Relaxed structures from a DFT study of the Lomer edge dislocation in Al (Fm-3m)

They can include metastable forms and reference structures, such as a clean host or a free molecule. Learned potentials proposed many of the starting structures, and made any amorphous part.

A clean dipole's atoms and cell (Al645), relaxed in PBEsol:
645
Lattice="61.3923 0 0 1.3925 60.2412 0 0 0 2.8393" pbc="T T T"
Al 1.469 0.045 0.002
Al 30.694 0.001 0.003
Al 4.41 0.131 0.002
Al 27.748 0.098 0.002
Al 7.35 0.222 0.001
Al 24.803 0.198 0.002
Al 10.271 0.295 0.001
Al 13.178 0.347 0.001
Al 18.97 0.339 0.002
Al 21.879 0.279 0.002
Al 16.074 0.363 0.001
Al 39.543 3.707 0.003
Al 42.433 3.668 0.003
Al 45.317 3.652 0.004
Al 48.199 3.661 0.004
Al 51.088 3.693 0.004
Al 53.986 3.744 0.004
Al 33.728 3.837 0.002
Al 36.642 3.765 0.003
Al 56.896 3.808 0.003
Al 30.798 3.921 0.002
Al 59.817 3.881 0.003
Al 1.356 3.961 0.002
Al 4.298 4.049 0.002
Al 27.856 4.016 0.002
Al 7.25 4.144 0.001
Al 24.903 4.119 0.002
Al 10.228 4.274 0.001
Al 18.99 4.346 0.001
Al 21.923 4.255 0.002
Al 13.16 4.355 0.001
Al 16.074 4.388 0.001
Al 36.697 7.742 0.003
Al 39.576 7.702 0.003
Al 42.45 7.674 0.003
Al 45.32 7.663 0.003
Al 48.19 7.668 0.003
Al 51.062 7.69 0.003
Al 53.941 7.726 0.003
Al 33.808 7.796 0.003
Al 56.826 7.772 0.003
Al 59.721 7.828 0.003
Al 1.234 7.891 0.003
Al 27.992 7.936 0.002
Al 30.908 7.86 0.002
Al 4.152 7.963 0.002
Al 25.055 8.027 0.002
Al 7.092 8.05 0.001
Al 10.053 8.15 0.001
Al 22.094 8.132 0.002
Al 13.128 8.382 0.001
Al 16.073 8.431 0.001
Al 19.021 8.368 0.001
Al 36.756 11.741 0.003
Al 39.614 11.708 0.003
Al 42.47 11.686 0.003
Al 45.325 11.677 0.003
Al 48.18 11.68 0.003
Al 51.036 11.697 0.003
Al 53.894 11.724 0.003
Al 31.028 11.833 0.002
Al 33.895 11.782 0.003
Al 56.756 11.761 0.003
Al 59.622 11.804 0.003
Al 1.101 11.855 0.002
Al 3.98 11.911 0.002
Al 28.153 11.889 0.002
Al 6.872 11.975 0.002
Al 22.346 12.041 0.002
Al 25.264 11.956 0.002
Al 9.794 12.057 0.001
Al 12.747 12.144 0.001
Al 19.394 12.132 0.002
Al 16.084 12.556 0.002
Al 39.656 15.732 0.003
Al 42.492 15.71 0.003
Al 45.33 15.7 0.003
Al 48.168 15.703 0.003
Al 51.007 15.717 0.003
Al 53.845 15.742 0.003
Al 31.16 15.849 0.003
Al 33.989 15.802 0.003
Al 36.821 15.763 0.003
Al 56.683 15.776 0.003
Al 59.518 15.817 0.003
Al 0.957 15.865 0.002
Al 3.78 15.92 0.002
Al 28.339 15.904 0.002
Al 6.59 15.982 0.002
Al 22.748 16.046 0.002
Al 25.53 15.967 0.002
Al 9.371 16.062 0.001
Al 12.102 16.176 0.001
Al 20.012 16.16 0.002
Al 14.754 16.329 0.001
Al 17.356 16.319 0.002
Al 42.512 19.748 0.003
Al 45.334 19.737 0.003
Al 48.157 19.739 0.003
Al 36.879 19.808 0.003
Al 39.693 19.772 0.003
Al 50.979 19.753 0.003
Al 53.8 19.779 0.003
Al 56.615 19.817 0.003
Al 0.833 19.922 0.002
Al 31.274 19.91 0.003
Al 34.072 19.854 0.003
Al 59.425 19.865 0.003
Al 3.621 19.989 0.002
Al 28.486 19.977 0.003
Al 6.397 20.068 0.002
Al 25.712 20.055 0.002
Al 9.159 20.163 0.001
Al 22.951 20.15 0.002
Al 11.91 20.273 0.001
Al 20.2 20.262 0.002
Al 14.669 20.363 0.002
Al 17.443 20.359 0.002
Al 39.72 23.827 0.003
Al 42.526 23.797 0.003
Al 45.336 23.782 0.003
Al 48.147 23.782 0.003
Al 50.958 23.799 0.003
Al 53.764 23.831 0.003
Al 34.127 23.926 0.003
Al 36.92 23.87 0.003
Al 56.566 23.876 0.003
Al 59.361 23.933 0.003
Al 0.756 23.999 0.002
Al 31.341 23.992 0.003
Al 3.537 24.074 0.002
Al 25.788 24.147 0.002
Al 28.562 24.066 0.002
Al 6.312 24.155 0.002
Al 9.085 24.24 0.002
Al 23.017 24.233 0.002
Al 11.863 24.316 0.002
Al 20.24 24.311 0.002
Al 14.654 24.362 0.002
Al 17.451 24.36 0.002
Al 42.532 27.847 0.004
Al 45.335 27.826 0.004
Al 48.139 27.827 0.004
Al 50.943 27.847 0.003
Al 36.944 27.941 0.003
Al 39.735 27.886 0.003
Al 53.741 27.887 0.003
Al 56.534 27.942 0.003
Al 34.159 28.006 0.003
Al 59.32 28.008 0.003
Al 0.71 28.081 0.003
Al 31.378 28.078 0.003
Al 3.491 28.156 0.002
Al 6.272 28.232 0.002
Al 25.82 28.229 0.002
Al 28.599 28.153 0.002
Al 9.057 28.301 0.002
Al 23.036 28.298 0.002
Al 11.849 28.353 0.002
Al 14.647 28.382 0.002
Al 17.448 28.381 0.002
Al 20.246 28.352 0.002
Al 39.744 31.946 0.003
Al 42.535 31.892 0.004
Al 45.332 31.862 0.004
Al 48.133 31.861 0.004
Al 50.931 31.89 0.004
Al 53.723 31.943 0.003
Al 36.961 32.015 0.003
Al 56.508 32.012 0.003
Al 34.181 32.09 0.003
Al 59.289 32.087 0.003
Al 3.46 32.235 0.002
Al 28.621 32.237 0.002
Al 31.402 32.165 0.002
Al 62.07 32.163 0.003
Al 6.247 32.302 0.002
Al 25.837 32.303 0.002
Al 9.039 32.357 0.002
Al 11.838 32.396 0.002
Al 14.641 32.417 0.002
Al 17.446 32.417 0.002
Al 20.248 32.397 0.002
Al 23.046 32.357 0.002
Al 42.54 35.932 0.004
Al 45.33 35.884 0.004
Al 48.127 35.882 0.004
Al 50.917 35.927 0.004
Al 39.764 36.011 0.003
Al 53.696 36.003 0.003
Al 36.992 36.097 0.003
Al 56.469 36.089 0.003
Al 34.219 36.178 0.003
Al 59.244 36.17 0.003
Al 62.025 36.244 0.003
Al 3.42 36.311 0.003
Al 28.654 36.317 0.002
Al 31.44 36.252 0.002
Al 6.215 36.368 0.002
Al 9.016 36.413 0.002
Al 11.823 36.444 0.002
Al 20.255 36.447 0.002
Al 23.06 36.417 0.002
Al 25.86 36.373 0.002
Al 14.633 36.461 0.002
Al 17.445 36.462 0.002
Al 45.338 39.884 0.004
Al 48.112 39.88 0.004
Al 42.58 39.982 0.003
Al 50.871 39.971 0.004
Al 39.83 40.093 0.003
Al 53.622 40.08 0.004
Al 37.069 40.188 0.003
Al 56.384 40.176 0.004
Al 31.507 40.333 0.002
Al 34.294 40.267 0.003
Al 59.159 40.255 0.003
Al 61.948 40.322 0.003
Al 3.356 40.379 0.003
Al 6.165 40.426 0.002
Al 25.901 40.435 0.002
Al 28.709 40.389 0.002
Al 8.981 40.464 0.002
Al 11.801 40.49 0.002
Al 14.624 40.505 0.002
Al 17.447 40.507 0.002
Al 20.268 40.495 0.002
Al 23.087 40.471 0.002
Al 45.425 43.924 0.003
Al 48.027 43.915 0.004
Al 42.768 44.084 0.003
Al 50.678 44.067 0.004
Al 40.033 44.197 0.003
Al 53.41 44.182 0.004
Al 34.441 44.339 0.003
Al 37.25 44.277 0.003
Al 56.191 44.261 0.003
Al 59.001 44.323 0.003
Al 3.263 44.426 0.003
Al 28.792 44.441 0.002
Al 31.62 44.395 0.003
Al 61.824 44.379 0.003
Al 6.098 44.468 0.002
Al 8.935 44.501 0.002
Al 11.774 44.526 0.002
Al 14.613 44.541 0.002
Al 17.451 44.543 0.002
Al 20.288 44.533 0.002
Al 23.125 44.512 0.002
Al 25.96 44.481 0.002
Al 46.696 47.688 0.004
Al 43.386 48.112 0.003
Al 50.034 48.099 0.004
Al 40.435 48.202 0.003
Al 52.987 48.186 0.004
Al 37.516 48.288 0.003
Al 55.908 48.269 0.003
Al 58.8 48.333 0.003
Al 3.159 48.439 0.002
Al 31.753 48.411 0.003
Al 34.628 48.354 0.003
Al 61.68 48.388 0.003
Al 6.024 48.483 0.002
Al 8.886 48.519 0.002
Al 11.745 48.547 0.002
Al 23.166 48.535 0.002
Al 26.024 48.503 0.002
Al 28.885 48.461 0.003
Al 14.601 48.563 0.002
Al 17.456 48.567 0.002
Al 20.311 48.557 0.002
Al 46.708 51.813 0.004
Al 43.759 51.875 0.004
Al 49.653 51.862 0.004
Al 40.686 52.111 0.004
Al 52.728 52.094 0.004
Al 37.726 52.216 0.003
Al 55.689 52.193 0.004
Al 34.788 52.308 0.003
Al 58.628 52.28 0.003
Al 3.059 52.416 0.002
Al 28.973 52.447 0.003
Al 31.873 52.383 0.003
Al 61.547 52.352 0.003
Al 5.954 52.472 0.002
Al 8.84 52.518 0.002
Al 23.204 52.542 0.002
Al 26.084 52.501 0.002
Al 11.718 52.554 0.002
Al 14.59 52.575 0.002
Al 17.461 52.581 0.002
Al 20.331 52.57 0.002
Al 43.791 55.898 0.004
Al 46.707 55.855 0.004
Al 49.621 55.888 0.004
Al 40.857 55.988 0.003
Al 52.553 55.97 0.004
Al 37.878 56.125 0.003
Al 55.531 56.1 0.004
Al 34.925 56.227 0.003
Al 58.482 56.195 0.003
Al 31.983 56.322 0.003
Al 61.425 56.283 0.003
Al 2.964 56.362 0.002
Al 5.885 56.435 0.002
Al 29.053 56.407 0.003
Al 8.795 56.5 0.002
Al 23.237 56.537 0.002
Al 26.139 56.478 0.002
Al 11.692 56.55 0.001
Al 14.582 56.582 0.001
Al 17.464 56.591 0.002
Al 20.347 56.575 0.002
Al 43.81 59.904 0.004
Al 46.707 59.88 0.004
Al 49.603 59.896 0.004
Al 52.509 59.948 0.004
Al 37.978 60.045 0.003
Al 40.902 59.964 0.003
Al 55.43 60.022 0.004
Al 35.033 60.145 0.003
Al 58.371 60.112 0.003
Al 61.311 60.199 0.003
Al 46.759 1.648 1.423
Al 38.072 1.746 1.423
Al 40.978 1.687 1.423
Al 43.871 1.652 1.423
Al 49.651 1.676 1.423
Al 52.554 1.727 1.423
Al 35.153 1.822 1.422
Al 55.47 1.796 1.423
Al 32.216 1.913 1.422
Al 58.4 1.876 1.423
Al 2.886 2.047 1.422
Al 29.272 2.009 1.422
Al 61.336 1.959 1.422
Al 5.832 2.138 1.421
Al 26.323 2.109 1.422
Al 8.787 2.243 1.421
Al 23.365 2.223 1.422
Al 11.713 2.322 1.421
Al 20.437 2.309 1.421
Al 14.623 2.369 1.421
Al 17.525 2.365 1.421
Al 38.116 5.725 1.422
Al 41.001 5.684 1.423
Al 43.88 5.661 1.423
Al 46.756 5.659 1.423
Al 49.634 5.675 1.423
Al 52.518 5.71 1.423
Al 32.312 5.849 1.422
Al 35.219 5.781 1.422
Al 55.41 5.758 1.423
Al 58.314 5.818 1.423
Al 29.388 5.929 1.422
Al 61.227 5.886 1.422
Al 2.761 5.962 1.422
Al 26.447 6.023 1.422
Al 5.703 6.05 1.421
Al 8.659 6.148 1.421
Al 23.491 6.127 1.421
Al 11.675 6.317 1.42
Al 20.475 6.302 1.421
Al 14.611 6.397 1.421
Al 17.537 6.392 1.421
Al 38.161 9.72 1.423
Al 41.028 9.689 1.423
Al 43.891 9.672 1.423
Al 46.754 9.669 1.423
Al 49.617 9.681 1.423
Al 52.483 9.706 1.423
Al 55.354 9.742 1.423
Al 32.41 9.813 1.422
Al 35.289 9.761 1.422
Al 58.231 9.786 1.423
Al 61.116 9.839 1.422
Al 2.617 9.899 1.422
Al 26.616 9.943 1.421
Al 29.521 9.873 1.422
Al 5.524 9.966 1.421
Al 23.685 10.033 1.421
Al 8.458 10.052 1.421
Al 11.418 10.149 1.421
Al 20.727 10.134 1.421
Al 14.592 10.467 1.421
Al 17.558 10.454 1.421
Al 38.212 13.732 1.423
Al 41.058 13.706 1.423
Al 43.904 13.69 1.423
Al 46.751 13.687 1.423
Al 49.598 13.696 1.423
Al 52.445 13.717 1.423
Al 55.294 13.747 1.423
Al 32.518 13.81 1.422
Al 35.365 13.767 1.422
Al 58.145 13.785 1.422
Al 60.996 13.829 1.422
Al 2.458 13.879 1.422
Al 5.313 13.934 1.422
Al 26.815 13.916 1.422
Al 29.667 13.86 1.422
Al 8.183 13.993 1.421
Al 23.95 13.978 1.422
Al 11.083 14.066 1.421
Al 14.083 14.101 1.421
Al 18.081 14.107 1.422
Al 21.056 14.053 1.422
Al 41.089 17.737 1.423
Al 43.917 17.721 1.423
Al 46.747 17.717 1.423
Al 49.577 17.725 1.423
Al 52.407 17.745 1.423
Al 32.627 17.849 1.422
Al 35.442 17.803 1.423
Al 38.263 17.765 1.423
Al 55.235 17.775 1.423
Al 58.058 17.815 1.422
Al 2.292 17.919 1.422
Al 29.821 17.905 1.422
Al 60.876 17.862 1.422
Al 5.087 17.985 1.421
Al 27.027 17.97 1.422
Al 7.862 18.065 1.421
Al 24.252 18.051 1.422
Al 10.611 18.169 1.421
Al 21.502 18.154 1.422
Al 13.335 18.303 1.421
Al 18.777 18.291 1.421
Al 16.057 18.381 1.421
Al 38.305 21.817 1.423
Al 41.114 21.783 1.423
Al 43.927 21.764 1.423
Al 46.743 21.758 1.423
Al 49.56 21.766 1.423
Al 52.374 21.788 1.423
Al 55.185 21.823 1.423
Al 32.707 21.918 1.423
Al 35.502 21.862 1.423
Al 57.99 21.87 1.422
Al 60.786 21.927 1.422
Al 2.182 21.994 1.422
Al 29.92 21.984 1.422
Al 4.96 22.07 1.421
Al 24.375 22.147 1.422
Al 27.144 22.06 1.422
Al 7.729 22.158 1.421
Al 21.611 22.244 1.421
Al 10.495 22.253 1.421
Al 13.267 22.334 1.421
Al 18.841 22.329 1.421
Al 16.054 22.364 1.421
Al 41.128 25.837 1.423
Al 43.932 25.811 1.423
Al 46.739 25.803 1.423
Al 49.547 25.812 1.423
Al 52.351 25.839 1.423
Al 35.539 25.934 1.423
Al 38.33 25.879 1.423
Al 55.151 25.882 1.423
Al 57.944 25.938 1.422
Al 32.753 26 1.422
Al 60.731 26.004 1.422
Al 2.121 26.077 1.422
Al 27.196 26.149 1.422
Al 29.973 26.072 1.422
Al 4.899 26.155 1.422
Al 7.677 26.235 1.421
Al 24.42 26.229 1.421
Al 10.46 26.307 1.421
Al 21.638 26.303 1.421
Al 13.252 26.355 1.421
Al 16.05 26.373 1.421
Al 18.848 26.353 1.421
Al 46.735 29.843 1.423
Al 38.345 29.945 1.423
Al 41.136 29.89 1.423
Al 43.933 29.855 1.423
Al 49.537 29.855 1.423
Al 52.335 29.89 1.423
Al 55.128 29.944 1.423
Al 35.561 30.012 1.423
Al 57.913 30.011 1.423
Al 32.78 30.084 1.422
Al 60.696 30.084 1.422
Al 2.085 30.159 1.422
Al 4.867 30.233 1.422
Al 27.22 30.232 1.422
Al 30 30.159 1.422
Al 7.653 30.3 1.422
Al 24.436 30.299 1.421
Al 10.445 30.354 1.421
Al 13.243 30.389 1.421
Al 16.046 30.401 1.421
Al 18.847 30.389 1.421
Al 21.645 30.353 1.421
Al 41.142 33.941 1.423
Al 43.933 33.89 1.423
Al 46.73 33.871 1.423
Al 49.529 33.888 1.423
Al 52.321 33.937 1.423
Al 38.361 34.014 1.423
Al 55.103 34.009 1.423
Al 35.585 34.094 1.422
Al 57.881 34.088 1.423
Al 2.049 34.24 1.422
Al 30.027 34.244 1.422
Al 32.808 34.172 1.422
Al 60.66 34.167 1.422
Al 4.837 34.306 1.422
Al 27.242 34.309 1.422
Al 7.63 34.362 1.422
Al 10.429 34.405 1.421
Al 13.234 34.431 1.421
Al 16.041 34.441 1.421
Al 18.848 34.432 1.421
Al 21.652 34.407 1.421
Al 24.45 34.365 1.421
Al 43.94 37.915 1.423
Al 46.726 37.88 1.423
Al 49.514 37.91 1.423
Al 41.169 38 1.423
Al 52.286 37.991 1.423
Al 38.405 38.096 1.423
Al 55.051 38.086 1.423
Al 35.637 38.184 1.422
Al 57.821 38.173 1.423
Al 60.599 38.249 1.423
Al 1.994 38.316 1.422
Al 30.074 38.325 1.422
Al 32.86 38.259 1.422
Al 4.791 38.374 1.422
Al 7.595 38.421 1.422
Al 24.476 38.427 1.421
Al 27.279 38.381 1.421
Al 10.406 38.456 1.422
Al 13.221 38.478 1.421
Al 16.037 38.486 1.421
Al 18.853 38.48 1.421
Al 21.667 38.46 1.421
Al 46.724 41.862 1.423
Al 49.445 41.941 1.423
Al 44.003 41.953 1.423
Al 41.279 42.089 1.423
Al 52.17 42.075 1.423
Al 38.529 42.193 1.423
Al 54.919 42.178 1.423
Al 32.96 42.339 1.422
Al 35.754 42.273 1.422
Al 57.694 42.259 1.423
Al 60.489 42.325 1.423
Al 1.904 42.381 1.422
Al 4.722 42.429 1.422
Al 27.339 42.441 1.422
Al 30.154 42.394 1.422
Al 7.546 42.468 1.422
Al 10.374 42.499 1.422
Al 13.203 42.519 1.421
Al 16.034 42.527 1.421
Al 18.863 42.523 1.421
Al 21.691 42.506 1.421
Al 24.517 42.479 1.421
Al 44.7 46.137 1.423
Al 48.698 46.143 1.424
Al 41.725 46.19 1.423
Al 51.697 46.178 1.423
Al 35.966 46.327 1.423
Al 38.831 46.265 1.423
Al 54.598 46.25 1.423
Al 57.467 46.31 1.423
Al 1.785 46.415 1.422
Al 30.263 46.433 1.422
Al 33.113 46.384 1.422
Al 60.323 46.365 1.423
Al 4.636 46.459 1.422
Al 7.486 46.497 1.422
Al 10.335 46.527 1.421
Al 13.183 46.547 1.421
Al 21.722 46.538 1.422
Al 24.569 46.511 1.422
Al 27.415 46.476 1.422
Al 16.03 46.557 1.421
Al 18.876 46.553 1.421
Al 45.223 49.789 1.423
Al 48.189 49.777 1.424
Al 42.054 50.109 1.423
Al 51.362 50.095 1.424
Al 39.096 50.21 1.423
Al 54.323 50.191 1.423
Al 36.165 50.301 1.423
Al 57.256 50.278 1.423
Al 60.164 50.345 1.422
Al 1.665 50.404 1.422
Al 30.371 50.431 1.422
Al 33.26 50.371 1.423
Al 4.55 50.457 1.422
Al 7.426 50.502 1.422
Al 10.298 50.538 1.421
Al 24.62 50.524 1.422
Al 27.491 50.483 1.422
Al 13.164 50.563 1.421
Al 16.027 50.574 1.421
Al 18.89 50.571 1.421
Al 21.753 50.554 1.422
Al 48.17 53.846 1.424
Al 42.306 53.942 1.423
Al 45.244 53.852 1.423
Al 51.106 53.926 1.424
Al 39.29 54.116 1.423
Al 54.121 54.095 1.424
Al 36.333 54.221 1.423
Al 57.078 54.193 1.423
Al 33.392 54.315 1.423
Al 60.02 54.281 1.423
Al 1.553 54.358 1.422
Al 4.467 54.425 1.422
Al 30.469 54.395 1.423
Al 7.37 54.485 1.422
Al 10.262 54.534 1.421
Al 24.665 54.518 1.422
Al 27.561 54.462 1.422
Al 13.146 54.569 1.421
Al 16.024 54.585 1.421
Al 18.9 54.582 1.421
Al 21.78 54.559 1.422
Al 42.344 57.934 1.423
Al 45.255 57.879 1.423
Al 48.157 57.874 1.424
Al 51.068 57.921 1.424
Al 39.415 58.021 1.423
Al 53.994 58 1.424
Al 36.457 58.135 1.423
Al 56.949 58.106 1.423
Al 33.509 58.235 1.422
Al 59.894 58.196 1.423
Al 1.444 58.285 1.422
Al 30.564 58.33 1.422
Al 4.381 58.367 1.422
Al 7.311 58.448 1.421
Al 27.628 58.421 1.422
Al 10.227 58.516 1.421
Al 24.708 58.498 1.422
Al 13.129 58.568 1.421
Al 16.021 58.596 1.421
Al 18.91 58.592 1.421
Al 21.803 58.557 1.421
